Relaxed surfaces of CsGaTe2 (C2/c)

Miller indices refer to the conventional cell with roughly a = 8.0 Å, b = 13.0 Å, c = 6.8 Å, beta = 115.0°. A slab's termination, or an adsorbate's site, needn't be the most stable one. Unless it was free, the lattice is the bulk crystal's, which may come from another functional.

A (130) slab (6 Cs, 6 Ga and 12 Te atoms), relaxed in r2SCAN+rVV10:
24
Lattice="6.6951 0 0 -1.5151 12.6728 0 0 0 27.8449" pbc="T T F"
Te 6.603 0.301 8.12
Te 1.773 10.68 9.644
Cs -0.062 3.596 10.083
Ga 0.09 12.662 10.064
Ga 3.433 12.671 10.102
Cs 5.097 8.959 10.433
Te 3.265 1.939 10.709
Te 1.691 6.762 11.908
Te 5.14 12.396 12.125
Te 5.104 4.483 13.544
Cs 1.715 10.551 13.496
Ga 3.406 6.468 13.887
Ga 0.047 6.493 13.958
Cs 1.738 2.411 14.349
Te 5.045 8.479 14.301
Te 5.008 0.566 15.72
Te 1.762 6.2 15.937
Te 0.189 11.023 17.136
Cs 5.051 4.003 17.412
Ga 0.021 0.291 17.743
Ga 3.363 0.3 17.781
Cs 3.515 9.366 17.762
Te 1.68 2.281 18.201
Te 3.546 12.661 19.725

A (100) slab (6 Cs, 6 Ga and 12 Te atoms), relaxed in r2SCAN+rVV10:
24
Lattice="6.6951 0 0 0 13.0991 0 0 0 26.3491" pbc="T T F"
Te 3.347 1.487 8.184
Te 6.694 11.612 8.184
Ga 5.026 0.012 9.52
Ga 1.678 13.087 9.52
Cs 1.594 4.481 9.745
Cs 4.941 8.618 9.745
Te 0.018 1.421 11.016
Te 3.366 11.678 11.016
Te 4.908 5.092 11.752
Te 1.561 8.007 11.752
Cs 3.295 1.702 13.175
Ga 6.642 6.485 13.175
Ga 3.295 6.614 13.175
Cs 6.642 11.397 13.175
Te 1.681 5.092 14.597
Te 5.029 8.007 14.597
Te 6.571 1.421 15.333
Te 3.223 11.678 15.333
Cs 4.996 4.481 16.604
Cs 1.648 8.618 16.604
Ga 1.563 0.012 16.829
Ga 4.911 13.087 16.829
Te 3.243 1.487 18.165
Te 6.59 11.612 18.165
